Relaxed structures: CuMo on amorphous ZrO2

The learned potential PET-MAD made the oxide and the electrode by melting and quenching. DFT then relaxed the atoms toward forces of 0.1 eV/Å.

A periodic stack of oxide and electrode (Cu45Mo44O84Zr42), relaxed in r2SCAN:
215
Lattice="10.5 0 0 0 10.5 0 0 0 26.0746" pbc="T T T"
Zr 2.173 7.59 0.023
Zr 9.579 0.145 0.12
Zr 2.227 2.663 0.198
Zr 7.418 2.919 0.383
O 0.729 9.328 0.401
Zr 9.699 5.683 0.585
O 5.828 9.953 0.853
O 3.295 1.113 0.985
O 0.637 1.393 0.953
O 3.21 8.971 0.977
O 0.867 3.984 1.121
O 3.604 6.454 1.224
O 0.89 6.597 1.24
O 5.918 1.96 1.409
O 3.432 3.859 1.42
O 8.714 4.146 1.491
O 6.159 7.447 1.523
O 5.91 4.606 1.555
O 8.47 9.395 1.555
O 8.555 1.454 1.677
Zr 1.844 10.386 1.89
O 8.794 6.693 2.111
Zr 6.951 0.179 2.412
Zr 2.199 5.201 2.401
Zr 10.161 2.688 2.495
Zr 4.353 8.158 2.491
Zr 6.96 5.967 2.782
Zr 5.25 3.13 3.025
Zr 9.206 8.339 3.277
O 0.521 9.261 3.261
O 1.161 1.5 3.362
O 3.047 9.651 3.426
O 0.516 4.536 3.545
O 2.741 7.023 3.499
O 5.552 9.491 3.597
O 6.583 1.654 3.823
O 5.323 6.819 3.802
O 3.56 4.498 3.944
O 3.971 1.883 4.102
O 6.499 4.391 4.106
O 8.021 9.823 4.166
O 9.352 2.212 4.344
O 7.762 7.223 4.313
O 10.461 7.165 4.636
Zr 1.683 8.299 4.743
Zr 4.034 10.486 5.122
Zr 0.508 1.378 5.317
Zr 4.031 6.196 5.298
Zr 6.378 8.302 5.283
Zr 0.177 5.245 5.449
Zr 7.691 1.031 5.495
O 3.965 8.354 5.527
Zr 3.247 3.097 5.632
O 1.831 10.203 5.587
O 1.24 3.24 5.786
O 2.075 6.128 5.854
O 8.836 4.898 6.132
O 5.987 10.27 6.051
O 9.499 0.438 6.201
O 4.553 4.412 6.331
O 5.875 6.55 6.306
Zr 6.786 4.526 6.359
O 3.649 1.389 6.544
O 6.778 2.514 6.549
Cu 1.171 9.634 7.396
Cu 1.889 5.729 7.823
Cu 0.123 7.364 7.867
Cu 8.402 8.379 7.987
Mo 9.407 0.463 8.25
Mo 8.7 5.519 8.216
Mo 6.455 9.999 8.171
Mo 6.479 6.612 8.348
Cu 3.855 1.815 8.448
Cu 4.761 4.207 8.361
Mo 6.803 1.925 8.569
Cu 1.18 1.688 8.707
Cu 0.273 3.927 8.68
Cu 4.497 8.407 8.716
Cu 2.207 7.93 9.143
Cu 2.763 10.251 9.078
Cu 3.745 6.121 9.409
Cu 2.606 3.889 9.614
Mo 6.938 4.478 9.668
Mo 0.069 9.153 9.685
Mo 8.988 2.353 9.845
Mo 0.864 5.956 10.119
Mo 5.107 0.061 10.226
Mo 7.966 10.169 10.232
Mo 9.01 7.254 10.25
Cu 4.902 2.813 10.368
Cu 6.362 8.043 10.543
Cu 2.704 1.707 10.632
Cu 9.188 4.752 10.702
Mo 0.279 0.7 10.964
Cu 3.882 7.97 11.047
Cu 5.025 5.435 11.288
Cu 6.895 1.778 11.354
Cu 2.562 9.982 11.447
Mo 0.617 3.431 11.68
Mo 2.438 5.812 11.949
Cu 7.383 6.027 11.9
Mo 0.999 8.044 11.929
Cu 3.323 3.43 12.18
Mo 8.988 8.675 12.4
Mo 4.515 0.991 12.615
Cu 5.745 3.447 12.608
Mo 9.039 1.108 12.679
Mo 6.518 9.774 12.685
Mo 9.964 6.073 12.771
Mo 8.696 3.632 12.935
Mo 5.365 7.286 13.168
Mo 1.91 1.392 13.252
Mo 3.571 9.002 13.528
Cu 4.148 5.012 13.821
Mo 1.235 4.082 13.927
Mo 6.698 1.38 14.045
Cu 6.7 5.001 14.022
Mo 0.79 9.845 13.978
Mo 2.231 6.881 14.215
Mo 7.679 7.345 14.395
Cu 3.801 2.71 14.548
Mo 8.692 9.907 14.727
Cu 10.23 7.68 15.016
Mo 9.824 2.015 15.109
Mo 9.473 5.034 15.184
Mo 3.887 0.192 15.413
Mo 6.021 9.396 15.438
Cu 7.517 3.205 15.562
Mo 4.818 6.821 15.626
Mo 1.687 1.539 15.835
Cu 5.3 3.991 15.836
Cu 2.95 4.769 15.962
Mo 2.072 8.698 16.055
Mo 7.138 5.761 16.396
Cu 5.78 1.628 16.464
Cu 1.019 6.169 16.451
Cu 0.671 3.757 16.659
Mo 0.121 10.039 16.728
Mo 8.247 0.847 16.811
Mo 8.323 8.386 16.898
Cu 3.607 2.61 17.11
Cu 4.336 8.835 17.291
Cu 8.867 3.539 17.435
Cu 9.414 5.912 17.697
Cu 3.031 6.823 17.707
Cu 2.711 0.231 17.856
Cu 4.76 5.081 17.881
Cu 10.493 1.744 18.046
Mo 6.429 7.343 18.03
Cu 0.327 7.918 18.126
Cu 2.309 4.347 18.191
Mo 6.582 9.955 18.151
Cu 9.244 9.789 18.955
O 6.442 1.103 19.498
O 10.31 6.31 19.529
O 2.531 7.021 19.676
O 3.146 0.288 19.779
O 8.342 3.806 19.895
O 4.778 4.684 19.903
O 6.825 6.633 19.942
O 10.388 2.315 20.025
O 5.351 9.363 20.034
Zr 1.935 1.912 20.122
O 1.821 4.11 20.082
Zr 8.254 1.727 20.241
Zr 3.336 8.784 20.282
Zr 10.246 4.506 20.477
Zr 6.611 4.718 20.576
Zr 3.19 5.507 20.876
Zr 6.941 8.431 20.896
O 8.921 8.931 20.957
Zr 5.172 0.8 21.142
O 3.681 2.326 21.145
Zr 0.056 7.658 21.089
O 1.524 9.089 21.256
O 6.562 2.644 21.408
O 4.339 7.229 21.606
O 9.189 5.987 21.862
O 1.412 6.266 21.962
O 6.804 10.212 22.012
O 8.972 1.166 22.139
O 1.506 1.301 22.184
O 3.812 9.766 22.207
O 0.263 3.823 22.319
O 6.401 5.091 22.541
O 3.148 4.436 22.714
O 7.323 7.799 22.991
Zr 8.68 9.752 23.04
Zr 3.074 2.372 23.132
O 10.358 8.558 23.069
O 4.963 1.572 23.182
Zr 1.583 9.917 23.18
Zr 6.387 3.102 23.44
O 8.347 3.62 23.415
Zr 4.461 8.143 23.431
Zr 9.979 2.343 23.543
Zr 1.356 5.121 23.603
Zr 8.129 5.878 23.569
O 10.392 0.32 24.162
O 2.563 8.297 24.16
O 1.375 3.07 24.416
O 2.848 0.726 24.499
O 10.103 5.468 24.643
O 5.389 9.513 24.559
O 6.608 1.72 25.002
O 5.197 6.92 24.982
O 8.162 9.66 25.009
O 4.035 3.132 25.09
O 2.604 5.699 25.138
O 6.502 4.383 25.152
O 9.132 2.15 25.424
Zr 4.826 0.766 25.506
O 8.138 6.746 25.536
Zr 6.721 8.311 25.807
Zr 4.613 5.069 25.961

A periodic stack of oxide and electrode (Cu45Mo44O84Zr42), relaxed in r2SCAN:
215
Lattice="10.5 0 0 0 10.5 0 0 0 26.5181" pbc="T T T"
O 10.204 8.164 0.035
Zr 6.507 8.354 0.282
Zr 7.881 1.623 0.417
Zr 3.785 10.26 0.402
Zr 3.489 3.123 0.564
O 0.292 5.095 0.603
O 7.078 10.223 0.888
O 7.101 3.647 1.001
O 5.701 6.517 1.007
O 1.619 2.573 1.157
Zr 9.707 6.534 1.192
O 9.519 2.692 1.272
O 1.904 10.077 1.366
O 4.787 8.837 1.505
O 9.887 0.16 1.667
O 4.348 1.377 1.69
O 2.42 7.336 1.712
O 3.857 4.583 1.939
O 7.939 7.995 1.889
Zr 4.178 7 2.401
O 7.526 1.471 2.61
Zr 0.574 1.766 2.639
Zr 8.221 9.843 2.585
O 8.588 5.513 2.681
Zr 8.003 3.501 2.904
O 10.402 7.528 2.906
Zr 1.572 8.707 2.959
Zr 5.407 1.004 3.514
O 6.439 9.764 3.698
O 9.838 2.906 3.802
O 5.676 3.05 3.826
O 3.46 8.497 3.796
O 0.885 0.085 3.886
O 2.244 2.655 3.904
Zr 3.701 4.184 3.922
O 2.356 5.649 4.146
O 4.982 5.95 4.184
Zr 8.817 6.912 4.162
O 8.967 9.154 4.468
O 3.918 0.58 4.848
O 7.826 4.053 4.87
O 1.286 8.337 5.232
O 9.973 5.832 5.339
O 7.203 7.392 5.26
O 6.576 1.112 5.443
Zr 3.362 9.193 5.722
Zr 7.178 9.626 5.707
Zr 9.801 3.546 5.784
Zr 1.507 6.188 5.816
Zr 0.137 10.076 5.803
Zr 2.385 2.014 5.87
Zr 6.336 3.062 5.943
O 4.086 3.361 5.865
O 0.265 1.676 6.032
Zr 5.482 6.623 6.054
O 1.263 4.086 6.192
O 3.425 7.043 6.269
O 5.319 8.799 6.374
O 2.097 0.041 6.547
O 8.836 10.227 6.718
O 6.087 4.903 6.952
O 8.285 2.978 7.068
Cu 8.225 4.979 7.714
Cu 3.747 3.762 7.901
Cu 3.177 6.254 8.083
Cu 1.085 4.682 8.259
Cu 9.96 6.98 8.254
Cu 3.655 0.612 8.351
Cu 6.161 1.091 8.417
Mo 5.949 8.992 8.439
Cu 0.328 1.082 8.515
Mo 8.354 9.645 8.579
Cu 0.6 9.109 8.871
Mo 8.516 2.257 9.055
Cu 2.203 2.397 9.117
Mo 6.008 4.895 9.122
Cu 3.229 8.658 9.066
Mo 7.4 7.046 9.155
Cu 4.838 2.523 9.722
Mo 9.246 5.125 9.95
Mo 1.516 6.919 9.98
Mo 2.716 4.752 10.222
Cu 2.118 0.051 10.274
Mo 4.589 6.554 10.259
Mo 10.429 3.041 10.387
Mo 4.825 10.219 10.424
Cu 10.029 0.095 10.518
Mo 7.275 0.302 10.657
Mo 9.325 8.038 10.688
Mo 7.342 3.154 10.99
Mo 6.274 8.196 11.224
Cu 3.035 2.31 11.396
Cu 4.952 4.282 11.529
Cu 3.36 8.318 11.661
Mo 7.74 6.071 11.86
Mo 0.431 5.964 11.952
Mo 0.893 8.805 12.114
Cu 9.281 1.526 12.172
Cu 1.169 1.038 12.322
Mo 5.397 1.889 12.299
Cu 1.271 3.613 12.387
Cu 3.437 0.11 12.543
Mo 8.381 9.338 12.607
Mo 2.861 5.796 12.67
Cu 5.363 6.264 12.829
Mo 9.039 4.111 12.924
Cu 5.888 10.023 12.953
Mo 7.406 1.881 13.713
Mo 9.529 7.222 13.856
Cu 4.256 8.459 13.887
Cu 6.821 7.845 13.959
Mo 2.941 2.696 14.157
Mo 5.378 3.786 14.223
Mo 10.217 10.145 14.192
Mo 0.095 2.31 14.334
Mo 1.732 7.507 14.3
Mo 0.658 4.955 14.562
Mo 2.17 10.477 14.676
Mo 7.739 5.4 14.844
Mo 4.703 0.661 14.967
Cu 7.158 10.15 14.992
Cu 5.17 6.521 15.156
Cu 3.218 5.135 15.408
Mo 8.772 3.323 15.888
Mo 8.581 8.24 15.901
Cu 3.328 8.503 16.189
Mo 6.637 2.068 16.297
Mo 0.571 8.639 16.318
Cu 5.788 8.613 16.267
Mo 9.028 0.679 16.39
Mo 1.001 1.222 16.511
Mo 3.784 2.593 16.488
Mo 1.28 3.793 16.629
Mo 5.805 4.447 16.597
Mo 9.682 5.995 16.689
Cu 3.252 0.159 17.21
Mo 1.571 6.428 17.158
Cu 4.433 6.716 17.407
Cu 7.019 6.661 17.384
Cu 5.651 0.171 17.612
Cu 7.763 9.338 18.047
Cu 9.782 2.666 18.146
Cu 3.456 4.564 18.07
Cu 7.914 4.391 18.233
Cu 2.002 8.903 18.436
Cu 7.705 1.361 18.54
Cu 9.878 7.853 18.478
Cu 10.268 10.378 18.51
Cu 2.58 2.189 18.655
Cu 5.359 2.789 18.653
Cu 5.622 5.346 19.11
O 2.003 6.134 19.202
O 0.512 3.093 19.638
Zr 0.256 5.109 19.609
O 7.261 8.28 19.721
O 3.053 8.743 20.162
O 9.772 6.683 20.329
O 0.326 0.218 20.407
O 8.001 1.301 20.501
O 5.271 10.494 20.531
O 2.622 1.733 20.622
O 5.383 2.937 20.693
Zr 7.377 3.215 20.727
Zr 7.124 10.007 20.796
Zr 2.869 6.824 20.92
O 4.478 5.559 20.966
Zr 7.948 6.918 21.09
Zr 3.48 10.382 21.234
Zr 0.434 2.069 21.347
Zr 3.565 3.415 21.379
O 1.845 4.999 21.534
O 9.389 3.581 21.663
O 7.114 5.074 21.777
O 8.653 8.801 21.831
Zr 10.495 9.509 21.938
O 1.32 7.959 21.983
O 6.186 7.585 22.191
O 9.785 0.929 22.712
O 1.832 10.48 22.717
O 1.71 2.822 22.839
O 4.136 1.679 22.901
O 7.223 2.579 22.922
O 6.847 10.372 22.92
Zr 5.425 5.827 22.992
O 3.998 9.213 22.95
O 3.327 6.651 23.108
O 8.824 6.361 23.152
O 4.11 4.197 23.26
Zr 8.622 4.29 23.436
Zr 1.93 4.993 23.733
Zr 2.188 8.34 23.803
Zr 5.831 8.836 23.788
Zr 8.216 1.005 23.931
Zr 2.377 1.336 24.14
O 0.04 9.126 24.126
Zr 5.417 2.672 24.195
O 0.008 4.468 24.233
O 6.657 4.575 24.27
O 1.169 6.743 24.539
Zr 9.354 7.538 24.672
O 5.639 6.897 24.767
O 7.659 8.627 24.975
O 8.806 2.898 25.127
O 6.598 1.519 25.326
O 0.824 1.452 25.408
O 2.259 3.789 25.42
O 2.335 9.77 25.363
O 3.823 1.512 25.619
O 5.118 9.437 25.596
O 9.016 0.384 25.707
O 4.927 3.879 25.869
Zr 0.195 3.394 26.081
O 8.3 6.233 26.131
Zr 6.477 5.134 26.284
Zr 0.351 10.096 26.275

A periodic stack of oxide and electrode (Cu45Mo44O84Zr42), relaxed in r2SCAN:
215
Lattice="10.5 0 0 0 10.5 0 0 0 26.3352" pbc="T T T"
Zr 3.482 8.629 0.032
Zr 8.235 9.318 0.031
O 4.593 10.244 0.024
Zr 2.159 5.539 0.067
Zr 6.402 6.256 0.065
Zr 7.97 2.436 0.239
O 0.734 0.876 0.479
Zr 2.174 2.318 0.728
O 4.423 6.45 0.661
O 6.063 1.689 0.793
O 8.523 0.622 0.987
O 6.647 4.373 0.972
O 2.146 7.373 1.138
O 8.068 6.67 1.279
O 6.632 9.057 1.289
O 2.588 4.243 1.704
Zr 4.996 3.508 1.773
O 0.288 5.742 1.766
O 9.47 8.958 1.767
O 3.521 1.276 1.862
Zr 8.94 4.948 2.073
Zr 5.381 0.13 2.179
Zr 10.114 0.602 2.242
O 8.731 2.822 2.188
O 4.059 8.883 2.186
Zr 0.579 7.702 2.509
O 1.111 2.147 2.623
Zr 4.024 6.924 2.791
O 6.082 6.898 2.926
Zr 7.623 8.197 2.895
O 1.152 9.765 2.912
O 5.633 2.208 3.143
O 4.646 4.797 3.315
O 6.941 10.118 3.498
Zr 2.517 0.751 3.654
Zr 1.6 4.198 3.653
O 2.06 6.675 3.692
O 9.425 7.238 3.715
O 10.136 4.192 3.835
O 7.57 4.661 3.821
O 9.552 1.008 4.157
O 4.312 0.222 4.305
O 2.941 2.725 4.278
Zr 8.56 2.858 4.398
Zr 6.264 5.923 4.87
O 4.359 6.969 4.86
Zr 4.916 2.762 4.993
O 7.19 8.038 4.96
O 6.945 1.826 5.358
O 1.74 0.346 5.543
O 1.86 4.854 5.583
Zr 6.948 10.275 5.566
Zr 2.533 6.747 5.797
Zr 9.078 7.524 5.79
O 0.704 7.729 5.942
O 5.397 4.462 5.967
O 8.948 9.712 6.028
O 9.627 2.629 6.138
Zr 10.354 0.745 6.252
O 7.908 5.968 6.285
O 4.233 1.786 6.562
O 5.469 9.845 6.795
Zr 3.45 10.428 6.777
O 3.279 8.274 7.026
Cu 0.829 4.758 7.282
Cu 4.822 4.96 7.85
Cu 7.224 7.099 7.902
Cu 9.154 3.142 7.957
Mo 0.402 7.891 7.97
Cu 9.212 5.654 8.103
Cu 1.627 2.165 8.162
Cu 4.785 7.344 8.154
Mo 8.904 9.438 8.264
Cu 7.695 1.213 8.423
Cu 4.139 2.477 8.372
Cu 1.272 10.364 8.58
Mo 6.242 9.487 8.69
Cu 2.592 4.381 8.827
Mo 2.585 8.353 9.027
Mo 6.946 4.238 9.166
Cu 3.769 0.307 9.423
Cu 0.357 3.636 9.504
Cu 10.141 1.075 9.604
Mo 0.79 6.148 9.759
Cu 3.539 6.231 9.958
Cu 4.532 4.097 10.189
Mo 6.131 6.42 10.163
Mo 8.427 7.62 10.225
Mo 5.855 1.691 10.276
Cu 8.438 2.476 10.261
Mo 2.517 2.355 10.62
Mo 8.823 5.008 10.619
Mo 0.156 8.798 10.588
Mo 4.684 8.703 10.706
Mo 7.646 10.03 10.75
Mo 2.211 10.155 11.378
Cu 2.32 7.457 11.568
Mo 6.527 3.841 11.725
Mo 2.249 4.674 11.769
Mo 10.472 3.062 11.925
Cu 10.053 0.397 11.985
Mo 10.408 6.361 12.15
Cu 7.94 1.764 12.396
Mo 4.58 5.991 12.447
Mo 5.371 0.566 12.451
Mo 4.241 2.915 12.49
Mo 6.269 8.573 12.586
Cu 7.494 6.296 12.709
Cu 8.955 8.525 12.686
Mo 1.87 1.863 13.234
Mo 0.967 8.862 13.326
Mo 3.626 8.931 13.368
Mo 8.668 4.096 13.463
Cu 7.82 10.353 13.694
Mo 2.175 6.636 14.048
Mo 0.69 4.316 14.09
Cu 5.899 4.586 14.138
Mo 9.841 1.528 14.313
Mo 6.356 2.073 14.517
Mo 3.347 4.256 14.642
Mo 9.745 6.814 14.596
Mo 3.776 1.269 14.81
Mo 5.09 7.134 14.762
Cu 5.691 9.868 14.828
Cu 1.479 0.038 15.142
Cu 7.523 8.172 15.101
Cu 9.619 9.472 15.247
Mo 7.809 5.349 15.531
Mo 7.716 0.739 16.057
Mo 1.472 2.633 16.074
Mo 9.251 3.038 16.085
Mo 3.611 8.869 16.12
Mo 1.239 8.189 16.241
Cu 5.29 5.127 16.503
Mo 0.594 5.248 16.525
Cu 3.056 6.229 16.486
Mo 3.834 2.944 16.738
Cu 5.261 0.808 16.847
Cu 10.439 0.651 16.919
Cu 6.635 3.136 16.908
Mo 9.557 7.297 16.99
Cu 6.23 9.083 17.091
Cu 2.515 0.49 17.305
Cu 6.996 6.836 17.358
Cu 8.589 9.549 17.826
Cu 8.704 4.909 17.898
Cu 4.66 7.316 17.919
Cu 8.791 1.785 18.227
Cu 2.381 4.546 18.177
Cu 0.332 3.109 18.371
Cu 0.586 9.343 18.431
Cu 1.404 6.951 18.482
Cu 4.269 9.724 18.464
Zr 6.355 1.221 19.223
O 8.065 0.128 19.548
O 7.62 2.853 19.515
O 5.416 6.434 19.576
O 3.009 4.627 20.023
O 4.996 2.488 20.212
Zr 4.962 4.577 20.226
O 1.41 6.858 20.428
O 0.437 9.982 20.362
O 5.389 10.307 20.444
O 0.268 2.943 20.482
Zr 5.637 8.201 20.506
O 7.737 8.016 20.553
Zr 1.138 4.897 20.875
O 9.518 5.199 20.89
Zr 8.668 3.245 21.138
Zr 8.998 9.675 21.062
O 2.801 0.058 21.314
Zr 1.83 8.632 21.39
O 7.014 4.806 21.477
O 3.847 7.972 21.488
Zr 1.055 1.253 21.592
O 9.336 1.22 21.84
Zr 4.382 1.251 21.809
Zr 8.307 6.517 21.847
O 2.704 2.519 21.876
O 9.916 7.959 22.007
O 6.805 2.149 22.137
O 4.558 4.959 22.216
O 6.138 7.463 22.497
O 7.727 9.818 22.697
O 1.095 4.588 22.882
O 0.852 9.895 22.944
O 2.005 7.409 23.085
O 8.607 3.628 23.237
Zr 3.966 6.679 23.193
Zr 6.245 3.947 23.268
O 4.977 0.152 23.487
Zr 8.014 1.246 23.548
O 0.859 2.008 23.481
O 4.54 2.706 23.553
O 9.171 6.268 23.704
Zr 2.543 3.309 23.839
Zr 6.193 9.017 23.905
Zr 0.208 7.803 23.995
Zr 10.009 4.521 24.519
O 3.142 5.322 24.598
O 6.179 5.402 24.609
O 4.499 7.96 24.667
Zr 0.794 0.398 24.814
O 6.768 2.556 24.799
O 9.318 1.676 25.041
O 9.79 9.29 25.037
O 7.081 0.026 25.084
O 2.69 1.439 25.101
Zr 4.962 1.443 25.306
O 0.584 6.256 25.311
O 7.197 7.875 25.274
O 1.887 9.138 25.347
O 1.278 3.73 25.629
O 4.045 3.123 26.263
O 9.045 4.26 26.277

A periodic stack of oxide and electrode (Cu45Mo44O84Zr42), relaxed in r2SCAN:
215
Lattice="10.5 0 0 0 10.5 0 0 0 26.6875" pbc="T T T"
O 4.381 2.595 0.018
Zr 6.914 5.777 0.355
Zr 3.573 7.511 0.402
Zr 8.771 9.178 0.44
Zr 9.848 4.048 0.48
O 4.845 9.148 0.479
O 2.512 0.494 0.583
O 8.386 2.42 0.695
O 1.152 2.819 0.736
O 1.784 8.305 0.991
O 10.394 0.099 1.129
Zr 6.3 2.471 1.067
O 0.726 5.333 1.101
O 5.13 6.463 1.215
O 7.287 7.913 1.256
O 9.795 7.981 1.714
O 5.195 0.922 1.809
O 3.192 4.178 1.754
O 6.223 4.384 1.832
O 8.429 5.481 1.838
O 7.852 10.34 1.797
Zr 5.959 9.492 2.229
Zr 1.754 9.979 2.174
Zr 0.98 6.791 2.381
Zr 9.275 1.349 2.499
O 9.814 3.357 2.614
O 3.13 6.988 2.581
Zr 4.461 5.309 2.806
Zr 1.598 3.276 2.874
O 7.341 2.22 3.055
Zr 8.271 7.328 3.088
O 3.685 9.674 3.06
O 0.919 1.145 3.197
Zr 7.735 4.209 3.407
O 6.22 8.055 3.642
O 1.704 5.115 3.742
O 3.233 2.491 3.779
O 1.306 8.647 3.817
O 10.119 6.6 3.873
O 6.256 0.111 4.109
O 5.624 4.154 4.088
Zr 4.23 0.871 4.326
O 9.198 1.067 4.496
O 7.663 5.91 4.473
Zr 3.34 7.925 4.564
O 8.578 8.619 4.644
O 4.234 6.121 4.778
O 0.694 3.124 5.012
Zr 7.295 1.58 5.225
O 2.579 0.364 5.425
Zr 0.668 1.139 5.39
O 8.014 3.53 5.402
Zr 10.418 8.022 5.428
O 4.596 9.304 5.518
Zr 6.679 8.902 5.608
O 5.254 2.068 5.702
Zr 1.048 4.978 5.685
O 1.828 6.981 5.737
Zr 4.663 4.122 5.85
O 10.382 9.935 6.149
O 9.864 6.104 6.407
O 7.308 0.077 6.544
O 2.756 4.37 6.541
Zr 7.826 5.372 6.539
O 7.213 7.295 6.731
O 6.014 4.71 7.06
Mo 3.338 9.783 7.16
Mo 2.25 7.811 7.626
Mo 0.692 9.686 7.95
Cu 10.194 7.11 8.243
Cu 10.012 1.926 8.269
Cu 2.402 5.079 8.326
Cu 2.062 1.24 8.423
Cu 4.87 8.178 8.382
Cu 6.733 0.017 8.471
Cu 7.264 7.91 8.615
Cu 4.505 1.113 8.725
Cu 9.861 4.679 8.73
Cu 7.234 2.608 9.196
Cu 1.238 3.243 9.332
Cu 9.081 9.254 9.306
Cu 7.787 4.816 9.914
Mo 3.084 9.616 9.936
Mo 3.343 6.924 9.963
Cu 0.398 0.728 10.208
Cu 5.953 6.669 10.213
Cu 8.361 0.799 10.309
Mo 0.864 8.362 10.269
Cu 9.488 3.03 10.415
Cu 9.162 6.711 10.412
Cu 3.169 4.182 10.546
Mo 1.063 5.791 10.461
Mo 5.584 9.405 10.508
Cu 2.887 1.612 10.75
Cu 5.612 4.117 10.768
Mo 5.665 1.356 10.916
Cu 7.669 8.285 11.118
Cu 1.146 3.066 11.671
Cu 9.62 9.538 11.699
Cu 4.416 5.873 11.991
Mo 7.487 2.858 12.116
Cu 1.504 10.221 12.099
Mo 3.215 8.228 12.241
Mo 9.894 4.976 12.325
Mo 7.226 5.73 12.266
Cu 4.051 2.93 12.478
Mo 7.32 0.021 12.611
Mo 9.775 1.545 12.654
Mo 4.246 0.102 12.761
Mo 0.776 7.575 12.863
Mo 5.776 7.952 12.92
Mo 2.199 4.982 12.988
Mo 8.697 7.462 13.421
Mo 2.148 1.661 13.679
Mo 5.334 4.64 13.94
Mo 5.9 1.755 14.091
Mo 10.18 9.896 14.129
Mo 8.201 4.239 14.171
Cu 0.232 3.284 14.328
Cu 2.266 9.541 14.336
Mo 3.249 6.86 14.621
Mo 8.603 1.727 14.85
Mo 0.383 5.751 14.803
Mo 7.426 9.489 14.844
Mo 2.845 3.729 15.041
Mo 6.376 6.713 15.021
Mo 4.839 9.327 15.067
Mo 3.873 1.152 15.632
Mo 0.989 1.137 15.861
Mo 6.407 3.407 16.012
Mo 8.809 7.14 16.037
Mo 0.613 8.214 15.994
Cu 4.578 5.192 16.315
Mo 2.144 6.048 16.649
Mo 6.634 0.857 16.73
Cu 0.656 3.742 16.712
Cu 8.827 4.386 16.665
Mo 9.194 10.072 16.66
Mo 2.703 9.478 16.879
Cu 4.509 7.46 16.995
Mo 6.823 8.687 17.226
Cu 6.894 5.853 17.414
Cu 9.191 2.035 17.514
Cu 2.98 3.571 17.605
Cu 10.321 5.978 17.725
Mo 4.782 9.947 18.031
Cu 2.799 1.246 18.197
Cu 4.995 2.317 18.155
Mo 0.523 10.443 18.196
Cu 1.481 7.774 18.431
Cu 9.327 8.179 18.414
Cu 7.211 3.574 18.472
Cu 4.921 4.791 18.552
Cu 0.837 2.415 18.847
Cu 7.919 0.03 18.85
O 0.098 9.393 19.905
O 0.97 4.126 19.988
O 7.869 4.931 20.029
O 4.48 9.436 20.026
O 2.202 7.402 20.166
O 4.439 5.552 20.376
Zr 2.923 4.136 20.493
O 6.083 7.497 20.608
Zr 3.565 0.773 20.734
O 7.981 0.18 20.824
Zr 9.695 4.512 20.807
O 8.819 2.579 21.034
Zr 10.014 0.728 21.057
Zr 3.985 7.505 21.074
Zr 6.354 9.469 21.113
Zr 6.482 5.607 21.264
Zr 0.665 8.035 21.386
O 5.49 0.895 21.504
O 10.016 6.446 21.582
O 2.983 2.513 21.665
O 2.354 10.109 21.757
Zr 7.125 2.081 22.01
O 5.88 3.788 22.011
O 2.402 4.931 22.288
O 10.165 9.56 22.354
O 0.519 1.675 22.458
O 4.716 8.877 22.498
O 10.131 4.13 22.736
O 2.269 7.636 22.757
O 7.22 8.636 22.833
O 4.904 6.352 22.95
O 7.639 5.631 23.015
Zr 1.456 3.22 23.224
O 8 0.744 23.399
Zr 2.889 9.467 23.637
O 7.339 3.057 23.83
Zr 8.851 9.322 23.862
Zr 9.587 5.701 23.976
Zr 2.95 6.016 24.049
Zr 5.984 4.612 24.129
O 9.884 7.618 24.248
Zr 5.777 8.23 24.284
O 3.994 4.272 24.496
O 1.149 4.997 24.581
O 4.565 10.23 24.606
O 1.526 10.137 24.846
O 3.672 7.871 24.933
O 2.135 2.335 24.979
Zr 8.115 1.819 25.187
O 6.105 6.445 25.262
O 9.982 2.684 25.435
O 7.469 8.821 25.423
O 9.385 0.057 25.525
O 8.86 5.342 25.862
Zr 0.797 1.065 26.024
O 6.459 1.127 26.144
O 6.546 3.999 26.063
O 2.98 5.832 26.201
Zr 4.401 0.564 26.416
Zr 2.834 3.801 26.378
